Relaxed point defects in ScGaO3 (R3c)

Each is one defect in a periodic cell, named by the atoms that it adds and removes. Nearby atoms may have rearranged, and its site needn't be the most stable one. Unless it was free, the lattice is the bulk crystal's, which may come from another functional.

Sc in place of one O atom (Ga16O47Sc17, charge -3), loosely relaxed in r2SCAN:
80
Lattice="-5.1689 -8.9528 0 -10.3378 0 0 -5.1689 -2.9843 -9.161" pbc="T T T"
O -8.464 -8.923 -8.386
O -11.364 -7.502 -8.422
O -8.668 -3.396 -8.357
Sc -12.037 -9.56 -8.266
O -13.659 -5.753 -8.297
O -11.396 -4.417 -8.29
Ga -10.493 -11.525 -8.194
O -15.947 -10.462 -8.161
O -13.985 -8.717 -8.193
O -16.302 -7.648 -8.239
O -8.441 -5.975 -8.241
O -6.286 -4.467 -8.198
O -13.742 -3.15 -8.144
Sc -10.369 -6.04 -7.519
Sc -15.492 -5.915 -7.464
Sc -17.881 -10.473 -7.434
Sc -13.715 -10.875 -7.057
Ga -7.79 -4.649 -6.852
Ga -10.068 -9.111 -6.804
Ga -15.495 -8.768 -6.753
Ga -12.901 -4.474 -6.821
O -12.377 -9.321 -5.982
O -17.193 -9.091 -5.999
O -9.618 -7.421 -5.974
O -11.907 -5.909 -6.001
O -9.503 -4.807 -5.958
O -14.635 -4.634 -5.958
O -14.774 -7.241 -5.931
O -6.689 -5.897 -5.923
O -12.156 -2.959 -5.93
O -9.045 -10.392 -5.845
O -7.386 -3.099 -5.751
O -14.798 -10.046 -5.515
Sc -5.289 -2.923 -5.312
Sc -12.879 -7.543 -5.213
Sc -7.723 -7.473 -5.168
Sc -10.307 -3.003 -5.14
Ga -10.309 -5.989 -4.59
Ga -15.443 -5.956 -4.529
Ga -12.896 -1.538 -4.465
Ga -7.799 -1.448 -4.431
O -8.422 -8.84 -3.708
O -11.301 -7.394 -3.733
O -6.144 -7.345 -3.672
O -8.594 -6.175 -3.662
O -13.707 -6.13 -3.724
O -10.973 -4.45 -3.658
O -5.818 -4.4 -3.656
O -3.648 -2.899 -3.666
O -6.032 -1.669 -3.728
O -13.508 -8.824 -3.566
O -8.802 -2.881 -3.601
O -11.284 -1.759 -3.553
Sc -10.269 -8.981 -2.912
Sc -12.895 -4.452 -2.925
Sc -7.704 -4.475 -2.94
Sc -15.478 -8.976 -2.733
Ga -12.788 -7.419 -2.335
Ga -7.722 -7.43 -2.299
Ga -10.318 -3.037 -2.281
Ga -5.153 -3.003 -2.29
O -6.825 -8.852 -1.517
O -14.427 -7.674 -1.509
O -12.095 -5.867 -1.452
O -6.941 -3.061 -1.493
O -11.803 -8.811 -1.366
O -9.425 -7.669 -1.401
O -9.267 -4.42 -1.399
O -4.062 -4.314 -1.405
O -9.676 -1.504 -1.427
O -4.444 -1.427 -1.441
O -7.003 -5.927 -1.314
O -11.99 -3.247 -1.348
Sc -4.852 -6.086 -0.67
Sc -10.263 -6.027 -0.55
Sc -2.454 -1.472 -0.644
Sc -7.903 -1.309 -0.61
Ga -7.818 -4.231 -0.11
Ga -5.174 -0.14 -0.053
Ga -12.81 -4.447 -0.002

Sc in place of one O atom (Ga16O47Sc17, charge +2, atomic moments summing to 0.8 μB), loosely relaxed in r2SCAN:
80
Lattice="-5.1689 -8.9528 0 -10.3378 0 0 -5.1689 -2.9843 -9.161" pbc="T T T"
Ga -7.776 -7.485 -9.079
Ga -12.945 -7.414 -9.078
Ga -10.306 -2.992 -9.084
O -16.094 -10.355 -8.206
O -8.851 -8.907 -8.226
O -13.996 -8.756 -8.2
O -16.44 -7.735 -8.185
O -11.246 -7.72 -8.21
O -8.452 -5.913 -8.211
O -13.601 -5.83 -8.186
O -6.236 -4.48 -8.203
O -11.341 -4.358 -8.216
O -8.568 -3.185 -8.211
O -13.669 -3.14 -8.191
Sc -17.974 -10.399 -7.461
Sc -13.016 -10.365 -7.458
Sc -15.515 -6.058 -7.457
Sc -10.35 -5.978 -7.453
Sc -5.17 -2.949 -7.296
Ga -15.504 -8.95 -6.8
Ga -10.357 -8.921 -6.779
Ga -12.872 -4.451 -6.806
Ga -7.766 -4.51 -6.816
O -9.394 -10.453 -6.001
O -14.689 -4.539 -6.006
O -6.927 -2.878 -6.009
O -14.453 -10.327 -5.921
O -17.21 -9.17 -5.905
O -12.063 -9.168 -5.922
O -14.853 -7.365 -5.902
O -9.697 -7.368 -5.936
O -11.866 -5.812 -5.93
O -6.701 -5.835 -5.904
O -9.438 -4.706 -5.933
O -12.242 -2.867 -5.899
Sc -12.908 -7.415 -5.191
Sc -7.784 -7.443 -5.2
Sc -10.322 -3.019 -5.17
Sc -5.155 -3.01 -4.732
Ga -12.903 -10.423 -4.526
Ga -10.34 -5.957 -4.518
Ga -5.2 -5.972 -4.515
Ga -2.572 -1.498 -4.516
O -8.517 -8.868 -3.757
O -13.549 -8.824 -3.703
O -6.269 -7.331 -3.703
O -13.78 -6.088 -3.747
O -8.746 -2.866 -3.674
O -11.197 -1.748 -3.688
O -11.385 -7.316 -3.643
O -8.643 -6.173 -3.637
O -10.977 -4.379 -3.626
O -5.835 -4.447 -3.491
O -3.573 -2.81 -3.501
O -6.096 -1.691 -3.512
Sc -15.5 -8.948 -3.193
Sc -10.353 -8.91 -2.842
Sc -12.875 -4.471 -2.849
Sc -7.79 -4.479 -2.821
Ga -12.909 -7.441 -2.288
Ga -7.797 -7.443 -2.304
Ga -10.332 -2.93 -2.238
Ga -5.187 -2.944 -2.004
O -6.828 -8.951 -1.656
O -14.716 -7.511 -1.671
O -9.656 -1.273 -1.473
O -9.466 -7.657 -1.353
O -11.918 -8.79 -1.333
O -12.279 -5.877 -1.337
O -7.113 -5.928 -1.299
O -9.309 -4.303 -1.32
O -4.107 -4.322 -1.293
O -12.001 -3.204 -1.322
O -6.901 -3.195 -1.272
O -4.5 -1.35 -1.29
Sc -10.345 -5.955 -0.601
Sc -5.175 -5.901 -0.62
Sc -2.569 -1.535 -0.573
Sc -7.791 -1.427 -0.562
Ga -5.345 -8.689 -0.525

Sc in place of one O atom (Ga16O47Sc17, charge +4, atomic moments summing to 0.6 μB), loosely relaxed in r2SCAN:
80
Lattice="-5.1689 -8.9528 0 -10.3378 0 0 -5.1689 -2.9843 -9.161" pbc="T T T"
Sc -10.295 -8.986 -9.146
Ga -12.916 -7.487 -9.068
Ga -7.744 -7.479 -9.062
Ga -15.507 -3.038 -9.15
Ga -10.352 -2.995 -9.038
O -13.93 -8.893 -8.264
O -8.489 -5.911 -8.259
O -6.25 -4.334 -8.258
O -13.816 -3.153 -8.261
O -16.176 -10.364 -8.166
O -16.391 -7.733 -8.233
O -13.545 -5.88 -8.239
O -11.396 -4.354 -8.161
O -8.641 -3.213 -8.179
O -8.755 -8.815 -7.972
O -11.279 -7.746 -7.983
Sc -15.504 -5.976 -7.735
Sc -18.052 -10.505 -7.354
Sc -10.346 -5.926 -7.361
Sc -13.039 -10.476 -7.341
Ga -15.541 -8.959 -6.813
Ga -12.928 -4.5 -6.803
Ga -7.756 -4.488 -6.817
Ga -10.313 -8.877 -6.381
O -14.75 -7.359 -6.107
O -6.736 -5.951 -6.107
O -14.705 -4.639 -6.105
O -14.483 -10.305 -5.877
O -11.896 -5.825 -5.858
O -9.428 -4.696 -5.872
O -7.078 -2.905 -5.925
O -9.326 -10.35 -5.835
O -17.189 -9.203 -5.846
O -12.056 -9.215 -5.833
O -9.653 -7.291 -5.776
O -12.311 -2.93 -5.848
Sc -7.711 -7.497 -5.119
Sc -12.916 -7.439 -5.138
Sc -10.356 -3.007 -5.15
Sc -5.208 -3.014 -5.117
Ga -15.502 -5.983 -5.047
Ga -10.295 -5.986 -4.424
Ga -7.756 -1.472 -4.442
Ga -2.628 -1.541 -4.438
O -6.05 -7.364 -3.774
O -13.887 -6.069 -3.754
O -5.936 -4.542 -3.761
O -8.42 -8.877 -3.585
O -13.604 -8.81 -3.579
O -11.398 -7.34 -3.581
O -10.932 -4.41 -3.572
O -8.828 -2.806 -3.6
O -11.277 -1.801 -3.575
O -6.069 -1.757 -3.566
O -8.558 -6.22 -3.535
O -3.691 -2.93 -3.544
Sc -15.534 -9.085 -2.92
Sc -12.83 -4.471 -2.876
Sc -7.849 -4.409 -2.869
Sc -10.353 -8.977 -2.813
Sc -5.205 -5.996 -2.558
Ga -12.875 -7.524 -2.167
Ga -10.353 -3.006 -2.18
Ga -7.846 -7.499 -2.146
Ga -5.162 -2.938 -2.142
O -6.705 -8.822 -1.366
O -14.699 -7.525 -1.37
O -11.881 -8.857 -1.295
O -9.499 -7.708 -1.296
O -6.907 -5.953 -1.318
O -12.316 -5.89 -1.328
O -4.284 -4.539 -1.335
O -9.287 -4.37 -1.3
O -6.857 -3.27 -1.322
O -12.073 -3.238 -1.299
O -9.675 -1.397 -1.327
O -4.523 -1.397 -1.288
Sc -10.362 -6.001 -0.567
Sc -7.729 -1.519 -0.563
Sc -2.613 -1.493 -0.57

Sc in place of one O atom (Ga16O47Sc17, charge -2, atomic moments summing to 1 μB), loosely relaxed in r2SCAN:
80
Lattice="-5.1689 -8.9528 0 -10.3378 0 0 -5.1689 -2.9843 -9.161" pbc="T T T"
Ga -17.994 -7.461 -9.149
O -11.353 -7.399 -8.478
O -8.497 -8.956 -8.381
O -13.683 -5.743 -8.302
O -11.435 -4.398 -8.295
O -8.72 -3.45 -8.331
Ga -10.569 -11.477 -8.198
O -15.951 -10.473 -8.177
O -13.991 -8.757 -8.191
O -16.306 -7.66 -8.24
O -8.413 -5.984 -8.228
O -6.278 -4.413 -8.173
Sc -11.964 -9.322 -8.136
O -13.813 -3.131 -8.133
Sc -10.352 -5.984 -7.52
Sc -15.506 -5.92 -7.464
Sc -17.871 -10.506 -7.438
Sc -13.659 -10.859 -7.145
Ga -9.911 -9.007 -6.797
Ga -15.5 -8.791 -6.767
Ga -7.777 -4.659 -6.837
Ga -12.915 -4.493 -6.834
O -12.456 -9.318 -6.008
O -17.189 -9.101 -5.994
O -11.892 -5.917 -6.003
O -9.501 -4.75 -5.951
O -14.787 -7.265 -5.928
O -9.514 -7.326 -5.942
O -6.675 -5.885 -5.901
O -14.628 -4.656 -5.944
O -12.161 -2.986 -5.936
O -9.03 -10.392 -5.85
O -7.365 -3.071 -5.794
O -14.806 -10.167 -5.622
Sc -5.266 -2.92 -5.305
Sc -12.89 -7.537 -5.211
Sc -7.657 -7.474 -5.106
Sc -10.347 -3.046 -5.108
Ga -10.288 -6.01 -4.587
Ga -15.432 -5.95 -4.53
Ga -12.902 -1.538 -4.464
Ga -7.806 -1.466 -4.456
O -6.035 -1.66 -3.758
O -8.395 -8.849 -3.684
O -11.303 -7.412 -3.747
O -13.719 -6.152 -3.688
O -5.81 -4.39 -3.651
O -3.651 -2.902 -3.665
O -13.546 -8.844 -3.598
O -6.112 -7.322 -3.608
O -8.588 -6.179 -3.63
O -10.977 -4.467 -3.648
O -8.816 -2.89 -3.622
O -11.281 -1.785 -3.568
Sc -7.706 -4.466 -2.966
Sc -10.257 -8.992 -2.927
Sc -12.902 -4.457 -2.913
Sc -15.493 -9.01 -2.727
Ga -12.788 -7.448 -2.346
Ga -10.326 -3.064 -2.263
Ga -5.163 -2.999 -2.286
Ga -7.721 -7.423 -2.237
O -6.806 -8.853 -1.48
O -6.969 -3.021 -1.529
O -11.797 -8.827 -1.393
O -14.391 -7.791 -1.447
O -9.43 -7.685 -1.392
O -12.121 -5.889 -1.443
O -9.267 -4.435 -1.406
O -4.068 -4.317 -1.397
O -9.709 -1.535 -1.42
O -4.444 -1.437 -1.439
O -6.989 -5.906 -1.289
O -12.002 -3.261 -1.339
Sc -4.853 -6.128 -0.832
Sc -10.271 -6.036 -0.556
Sc -2.46 -1.484 -0.631
Sc -7.953 -1.248 -0.606
Ga -7.821 -4.166 -0.167
Ga -5.192 -0.146 -0.073

Ga in place of one O atom (Ga17O47Sc16, charge +1), loosely relaxed in r2SCAN:
80
Lattice="-5.1689 -8.9528 0 -10.3378 0 0 -5.1689 -2.9843 -9.161" pbc="T T T"
Ga -15.468 -11.924 -9.141
Ga -7.746 -7.475 -9.11
Ga -12.927 -7.403 -9.145
O -6.24 -4.626 -8.355
O -8.777 -8.876 -8.296
O -11.222 -7.522 -8.29
O -8.459 -5.915 -8.261
O -13.607 -3.23 -8.261
O -8.58 -3.188 -8.261
O -16.096 -10.343 -8.214
O -13.993 -8.715 -8.235
O -16.409 -7.704 -8.205
O -13.576 -5.845 -8.237
O -11.294 -4.336 -8.247
Ga -10.661 -10.862 -7.509
Sc -18.042 -10.433 -7.499
Sc -10.307 -5.875 -7.451
Sc -13.212 -10.344 -7.416
Sc -15.464 -6.019 -7.449
Ga -7.676 -4.485 -6.922
Ga -15.595 -8.915 -6.797
Ga -10.676 -8.671 -6.807
Ga -12.915 -4.434 -6.838
O -6.844 -2.797 -6.212
O -9.356 -10.543 -6.078
O -9.355 -4.658 -5.955
O -14.539 -10.305 -5.904
O -17.279 -9.175 -5.929
O -14.905 -7.389 -5.879
O -9.729 -7.342 -5.916
O -11.868 -5.779 -5.919
O -6.721 -5.832 -5.924
O -14.619 -4.702 -5.945
O -12.216 -2.878 -5.92
O -12.289 -9.039 -5.812
Sc -7.8 -7.45 -5.184
Sc -10.314 -3.027 -5.178
Sc -12.999 -7.313 -5.1
Sc -5.119 -3.078 -5.012
Ga -12.922 -10.33 -4.452
Ga -10.345 -5.965 -4.516
Ga -5.23 -5.978 -4.528
Ga -12.873 -1.528 -4.532
O -8.467 -8.903 -3.727
O -6.273 -7.339 -3.66
O -8.708 -2.862 -3.729
O -11.173 -1.726 -3.654
O -6.041 -1.687 -3.659
O -13.613 -8.8 -3.58
O -11.404 -7.299 -3.63
O -8.651 -6.205 -3.634
O -13.872 -6.133 -3.612
O -10.965 -4.376 -3.645
O -5.863 -4.409 -3.606
O -3.593 -2.858 -3.611
Sc -15.533 -8.922 -2.955
Sc -10.342 -8.917 -2.899
Sc -12.895 -4.487 -2.877
Sc -7.779 -4.495 -2.881
Ga -10.335 -2.983 -2.261
Ga -12.944 -7.46 -2.205
Ga -7.743 -7.474 -2.237
Ga -5.178 -2.977 -2.19
O -6.745 -8.931 -1.461
O -11.86 -8.8 -1.359
O -14.674 -7.652 -1.408
O -9.441 -7.665 -1.361
O -12.248 -5.876 -1.361
O -9.297 -4.343 -1.377
O -4.127 -4.347 -1.371
O -12.031 -3.23 -1.391
O -6.89 -3.203 -1.391
O -9.597 -1.414 -1.428
O -4.525 -1.384 -1.379
O -7.07 -5.917 -1.301
Sc -10.338 -5.955 -0.605
Sc -5.118 -5.924 -0.604
Sc -2.611 -1.554 -0.646
Sc -7.67 -1.477 -0.591
Ga -10.322 -0.218 -0.145

Ga in place of one O atom (Ga17O47Sc16, charge +3), loosely relaxed in r2SCAN:
80
Lattice="-5.1689 -8.9528 0 -10.3378 0 0 -5.1689 -2.9843 -9.161" pbc="T T T"
Ga -15.49 -11.914 -9.108
Ga -7.776 -7.465 -9.074
Ga -12.931 -7.427 -9.097
O -6.114 -4.304 -8.299
O -13.943 -3.131 -8.255
O -16.13 -10.331 -8.21
O -8.872 -8.878 -8.211
O -14.027 -8.723 -8.224
O -16.434 -7.678 -8.195
O -11.22 -7.72 -8.217
O -8.418 -5.861 -8.22
O -13.588 -5.826 -8.21
O -11.403 -4.285 -8.197
O -8.595 -3.182 -8.217
Sc -18.041 -10.441 -7.504
Sc -13.155 -10.332 -7.459
Sc -15.508 -5.967 -7.467
Sc -10.36 -5.914 -7.469
Ga -10.639 -11.377 -7.448
Ga -15.583 -8.9 -6.817
Ga -10.36 -8.794 -6.771
Ga -12.946 -4.467 -6.789
Ga -7.772 -4.482 -6.834
O -9.519 -10.45 -6.11
O -6.88 -2.871 -6.093
O -12.076 -9.161 -5.983
O -9.451 -4.675 -5.96
O -14.498 -10.293 -5.928
O -17.291 -9.174 -5.938
O -14.87 -7.354 -5.912
O -9.673 -7.297 -5.927
O -11.875 -5.811 -5.941
O -6.712 -5.801 -5.946
O -14.665 -4.627 -5.946
O -12.316 -2.85 -5.939
Sc -12.919 -7.416 -5.187
Sc -7.762 -7.411 -5.181
Sc -10.349 -3.004 -5.211
Sc -5.116 -3.055 -4.863
Ga -12.887 -10.417 -4.517
Ga -10.335 -5.953 -4.516
Ga -5.171 -5.966 -4.537
Ga -12.873 -1.487 -4.5
O -8.719 -2.91 -3.767
O -8.479 -8.873 -3.724
O -13.545 -8.829 -3.697
O -6.245 -7.317 -3.688
O -13.797 -6.151 -3.666
O -10.995 -4.369 -3.652
O -11.172 -1.729 -3.699
O -11.379 -7.32 -3.649
O -8.635 -6.182 -3.631
O -3.572 -2.814 -3.555
O -6.061 -1.703 -3.573
O -5.815 -4.432 -3.527
Sc -15.487 -8.93 -3.16
Sc -10.346 -8.916 -2.859
Sc -7.768 -4.493 -2.853
Sc -12.892 -4.479 -2.847
Ga -7.756 -7.462 -2.259
Ga -12.917 -7.447 -2.267
Ga -10.332 -3.004 -2.291
Ga -5.175 -2.954 -2.095
O -9.542 -1.414 -1.565
O -6.716 -8.926 -1.531
O -14.691 -7.645 -1.492
O -9.289 -4.335 -1.363
O -11.907 -8.791 -1.328
O -9.446 -7.666 -1.341
O -12.292 -5.872 -1.325
O -7.084 -5.934 -1.284
O -4.11 -4.32 -1.305
O -12.002 -3.185 -1.342
O -6.872 -3.214 -1.293
O -4.523 -1.366 -1.301
Sc -10.353 -5.941 -0.615
Sc -5.144 -5.922 -0.649
Sc -7.707 -1.485 -0.577
Sc -2.596 -1.514 -0.604
Ga -15.464 -9.079 -0.468

Ga in place of one O atom (Ga17O47Sc16, charge +5), loosely relaxed in r2SCAN:
80
Lattice="-5.1689 -8.9528 0 -10.3378 0 0 -5.1689 -2.9843 -9.161" pbc="T T T"
Ga -12.943 -7.452 -9.06
Ga -7.776 -7.469 -9.08
Ga -10.311 -2.966 -9.062
O -5.998 -4.272 -8.407
O -13.986 -3.035 -8.396
O -16.114 -10.348 -8.179
O -8.918 -8.891 -8.247
O -14.028 -8.748 -8.176
O -11.234 -7.811 -8.198
O -16.462 -7.736 -8.184
O -8.381 -5.855 -8.202
O -13.584 -5.807 -8.181
O -11.399 -4.316 -8.173
O -8.573 -3.197 -8.185
Sc -18.046 -10.406 -7.529
Sc -15.515 -6.086 -7.509
Sc -10.335 -5.978 -7.467
Sc -13.148 -10.37 -7.372
Ga -5.095 -3.168 -7.174
Ga -15.583 -8.931 -6.797
Ga -12.84 -4.523 -6.763
Ga -7.82 -4.494 -6.794
Ga -10.347 -8.836 -6.738
O -9.603 -10.539 -6.25
O -6.786 -2.923 -6.217
O -6.679 -5.79 -5.975
O -14.671 -4.484 -6.041
O -12.327 -2.856 -5.963
O -14.49 -10.296 -5.887
O -17.306 -9.184 -5.93
O -12.068 -9.208 -5.947
O -14.88 -7.335 -5.914
O -9.673 -7.332 -5.916
O -11.848 -5.858 -5.923
O -9.48 -4.71 -5.948
Sc -12.925 -7.424 -5.171
Sc -7.769 -7.409 -5.174
Sc -10.36 -3.022 -5.198
Sc -5.2 -2.927 -4.698
Ga -10.341 -5.964 -4.491
Ga -5.207 -5.947 -4.532
Ga -12.848 -1.486 -4.49
Ga -12.948 -10.363 -4.43
O -8.69 -2.938 -3.797
O -8.478 -8.885 -3.722
O -13.578 -8.771 -3.675
O -6.269 -7.293 -3.688
O -13.821 -6.092 -3.705
O -11.164 -1.735 -3.694
O -11.402 -7.311 -3.625
O -8.643 -6.188 -3.618
O -10.987 -4.363 -3.641
O -5.824 -4.42 -3.51
O -3.578 -2.773 -3.544
O -6.125 -1.648 -3.48
Sc -15.525 -8.907 -3.204
Sc -12.884 -4.456 -2.854
Sc -10.334 -8.86 -2.812
Sc -7.782 -4.506 -2.821
Ga -10.328 -3.011 -2.278
Ga -7.755 -7.45 -2.246
Ga -12.929 -7.431 -2.24
Ga -5.173 -2.914 -2.015
O -9.469 -1.425 -1.65
O -6.7 -8.889 -1.488
O -14.733 -7.604 -1.5
O -11.914 -8.766 -1.29
O -9.43 -7.667 -1.314
O -12.305 -5.853 -1.324
O -7.091 -5.947 -1.255
O -9.29 -4.333 -1.323
O -4.075 -4.25 -1.298
O -11.983 -3.167 -1.32
O -4.525 -1.337 -1.262
O -6.849 -3.251 -1.246
Sc -5.128 -5.833 -0.737
Ga -15.398 -9.118 -0.566
Sc -10.354 -5.962 -0.606
Sc -7.671 -1.502 -0.59
Sc -2.593 -1.502 -0.601

Ga in place of one O atom (Ga17O47Sc16, charge -1), loosely relaxed in r2SCAN:
80
Lattice="-5.1689 -8.9528 0 -10.3378 0 0 -5.1689 -2.9843 -9.161" pbc="T T T"
Ga -15.482 -11.917 -9.109
Ga -18.031 -7.46 -9.144
Ga -12.942 -7.42 -9.119
O -6.345 -4.625 -8.364
O -8.644 -8.841 -8.308
O -16.322 -7.665 -8.254
O -11.244 -7.589 -8.283
O -8.517 -5.948 -8.254
O -8.593 -3.205 -8.25
O -16.088 -10.334 -8.23
O -13.891 -8.836 -8.214
O -13.608 -5.805 -8.24
O -11.371 -4.314 -8.239
O -13.683 -3.057 -8.099
Ga -10.32 -11.127 -7.586
Sc -15.5 -5.952 -7.453
Sc -10.39 -5.94 -7.476
Sc -12.806 -10.494 -7.352
Sc -17.925 -10.32 -7.368
Ga -7.772 -4.509 -6.858
Ga -15.383 -8.914 -6.846
Ga -10.43 -8.883 -6.787
Ga -12.932 -4.394 -6.776
O -9.712 -7.349 -5.95
O -6.729 -5.853 -5.951
O -9.482 -4.718 -5.958
O -14.457 -10.311 -5.927
O -17.064 -9.082 -5.911
O -14.807 -7.334 -5.931
O -11.911 -5.808 -5.944
O -14.646 -4.66 -5.916
O -12.167 -2.883 -5.888
O -9.107 -10.264 -5.806
O -12.109 -9.136 -5.815
O -7.291 -2.992 -5.741
Sc -7.778 -7.474 -5.221
Sc -12.921 -7.41 -5.16
Sc -10.283 -2.994 -5.182
Sc -5.236 -2.941 -5.14
Ga -10.35 -5.951 -4.541
Ga -5.183 -5.927 -4.544
Ga -7.792 -1.492 -4.483
Ga -2.589 -1.505 -4.46
O -13.587 -8.843 -3.651
O -8.475 -8.809 -3.689
O -6.251 -7.298 -3.705
O -8.645 -6.154 -3.665
O -13.803 -6.147 -3.685
O -11.005 -4.381 -3.655
O -11.21 -1.717 -3.672
O -11.38 -7.315 -3.65
O -5.866 -4.39 -3.617
O -3.644 -2.853 -3.586
O -8.835 -2.849 -3.57
O -6.088 -1.692 -3.613
Sc -15.517 -8.904 -3.106
Sc -10.374 -8.939 -2.891
Sc -12.93 -4.475 -2.907
Sc -7.765 -4.471 -2.873
Ga -12.943 -7.427 -2.25
Ga -7.791 -7.441 -2.303
Ga -10.344 -2.978 -2.254
Ga -5.212 -3.01 -2.231
O -6.881 -9.005 -1.633
O -14.71 -7.605 -1.57
O -11.919 -8.786 -1.356
O -9.47 -7.678 -1.376
O -12.206 -5.863 -1.404
O -4.136 -4.359 -1.369
O -12.048 -3.218 -1.401
O -6.93 -3.154 -1.36
O -9.678 -1.353 -1.42
O -4.593 -1.393 -1.359
O -7.064 -5.921 -1.346
O -9.301 -4.35 -1.344
Sc -10.308 -5.972 -0.594
Sc -2.719 -1.609 -0.621
Sc -5.121 -5.983 -0.537
Sc -7.777 -1.414 -0.545
Ga -5.504 -9.06 -0.381

Ga in place of one O atom (Ga17O47Sc16, charge -3), loosely relaxed in r2SCAN:
80
Lattice="-5.1689 -8.9528 0 -10.3378 0 0 -5.1689 -2.9843 -9.161" pbc="T T T"
Ga -15.535 -11.892 -9.11
Ga -12.906 -7.51 -9.149
O -8.56 -8.733 -8.355
O -16.327 -7.63 -8.28
O -11.226 -7.571 -8.264
O -13.565 -5.915 -8.288
O -8.45 -5.859 -8.25
O -6.245 -4.576 -8.335
O -11.253 -4.407 -8.292
O -13.514 -3.325 -8.328
O -16.226 -10.335 -8.223
O -13.985 -8.82 -8.23
O -8.651 -3.209 -8.236
Ga -10.748 -10.827 -7.671
Sc -15.453 -5.967 -7.476
Sc -10.316 -5.967 -7.481
Sc -18.361 -10.41 -7.376
Sc -13.149 -10.455 -7.34
Ga -15.611 -8.939 -6.86
Ga -12.904 -4.449 -6.869
Ga -7.754 -4.488 -6.841
Ga -10.512 -8.857 -6.675
O -6.737 -5.856 -5.956
O -11.908 -5.83 -5.966
O -14.632 -4.669 -5.973
O -17.232 -9.106 -5.923
O -14.874 -7.373 -5.946
O -9.706 -7.337 -5.904
O -9.489 -4.7 -5.945
O -12.256 -2.892 -5.937
O -14.619 -10.267 -5.837
O -12.225 -9.115 -5.805
O -7.34 -2.98 -5.72
O -9.201 -10.141 -5.572
Sc -5.227 -2.889 -5.262
Sc -7.772 -7.458 -5.16
Sc -12.989 -7.391 -5.175
Sc -10.376 -3.003 -5.183
Ga -5.185 -5.91 -4.575
Ga -10.355 -5.949 -4.539
Ga -7.812 -1.495 -4.456
Ga -2.572 -1.473 -4.424
O -11.37 -7.352 -3.68
O -6.211 -7.283 -3.693
O -13.807 -6.138 -3.711
O -8.655 -6.147 -3.653
O -11.031 -4.381 -3.671
O -5.846 -4.374 -3.681
O -13.595 -8.84 -3.63
O -8.374 -8.765 -3.558
O -8.854 -2.871 -3.58
O -3.632 -2.879 -3.622
O -11.214 -1.715 -3.641
O -6.095 -1.694 -3.622
Sc -15.52 -8.892 -2.995
Sc -10.31 -8.976 -2.909
Sc -12.948 -4.482 -2.904
Sc -7.731 -4.484 -2.912
Ga -12.878 -7.447 -2.274
Ga -10.325 -3.001 -2.251
Ga -5.132 -3.032 -2.276
Ga -7.729 -7.45 -2.198
O -6.705 -8.925 -1.509
O -14.599 -7.625 -1.543
O -12.163 -5.861 -1.475
O -11.839 -8.82 -1.403
O -7.051 -5.883 -1.364
O -9.297 -4.383 -1.38
O -4.102 -4.372 -1.378
O -12.04 -3.171 -1.403
O -6.845 -3.248 -1.411
O -9.574 -1.411 -1.438
O -4.496 -1.406 -1.408
O -9.451 -7.676 -1.335
Sc -10.342 -5.978 -0.586
Sc -7.628 -1.532 -0.635
Sc -2.593 -1.455 -0.6
Sc -5.078 -6.059 -0.407
Ga -10.198 -0.148 -0.168
Ga -12.848 -4.382 -0.019

Ga in place of one O atom (Ga17O47Sc16, charge +2, atomic moments summing to 0.8 μB), loosely relaxed in r2SCAN:
80
Lattice="-5.1689 -8.9528 0 -10.3378 0 0 -5.1689 -2.9843 -9.161" pbc="T T T"
Ga -15.476 -11.92 -9.129
Ga -7.774 -7.473 -9.093
Ga -12.922 -7.416 -9.118
O -6.207 -4.53 -8.352
O -13.737 -3.196 -8.256
O -8.585 -3.18 -8.252
O -16.112 -10.338 -8.207
O -8.848 -8.869 -8.232
O -14.024 -8.702 -8.229
O -16.436 -7.693 -8.196
O -11.216 -7.628 -8.239
O -8.455 -5.894 -8.25
O -13.573 -5.839 -8.225
O -11.341 -4.308 -8.22
Ga -10.698 -11.039 -7.497
Sc -18.039 -10.434 -7.504
Sc -15.479 -5.998 -7.456
Sc -10.337 -5.889 -7.457
Sc -13.219 -10.324 -7.44
Ga -7.711 -4.485 -6.902
Ga -15.601 -8.9 -6.798
Ga -10.468 -8.734 -6.778
Ga -12.933 -4.439 -6.824
O -6.852 -2.826 -6.186
O -9.48 -10.435 -6.109
O -9.391 -4.656 -5.965
O -14.522 -10.287 -5.903
O -17.294 -9.172 -5.928
O -12.157 -9.096 -5.892
O -14.886 -7.376 -5.887
O -9.687 -7.303 -5.91
O -11.872 -5.783 -5.927
O -6.714 -5.816 -5.934
O -14.634 -4.676 -5.941
O -12.279 -2.848 -5.926
Sc -7.772 -7.423 -5.17
Sc -10.33 -3.015 -5.198
Sc -12.952 -7.363 -5.143
Sc -5.116 -3.069 -4.963
Ga -12.901 -10.365 -4.488
Ga -10.334 -5.956 -4.516
Ga -5.2 -5.974 -4.532
Ga -12.86 -1.503 -4.502
O -8.706 -2.885 -3.757
O -8.467 -8.89 -3.717
O -6.254 -7.328 -3.662
O -10.979 -4.371 -3.652
O -11.163 -1.727 -3.671
O -13.576 -8.811 -3.635
O -11.389 -7.304 -3.636
O -13.838 -6.154 -3.63
O -8.64 -6.193 -3.626
O -5.841 -4.413 -3.582
O -3.583 -2.838 -3.6
O -6.046 -1.699 -3.627
Sc -15.506 -8.927 -3.037
Sc -10.345 -8.916 -2.882
Sc -12.897 -4.489 -2.868
Sc -7.773 -4.493 -2.868
Ga -10.335 -3.002 -2.279
Ga -12.939 -7.46 -2.23
Ga -7.745 -7.474 -2.238
Ga -5.179 -2.968 -2.16
O -6.719 -8.935 -1.484
O -9.562 -1.429 -1.494
O -14.682 -7.675 -1.418
O -9.294 -4.344 -1.374
O -12.026 -3.222 -1.381
O -11.877 -8.796 -1.347
O -9.443 -7.664 -1.348
O -12.283 -5.881 -1.333
O -7.077 -5.927 -1.287
O -4.127 -4.343 -1.349
O -6.878 -3.215 -1.344
O -4.53 -1.378 -1.349
Sc -10.352 -5.945 -0.609
Sc -5.136 -5.933 -0.626
Sc -7.675 -1.483 -0.584
Sc -2.609 -1.546 -0.637
Ga -10.307 -0.215 -0.281
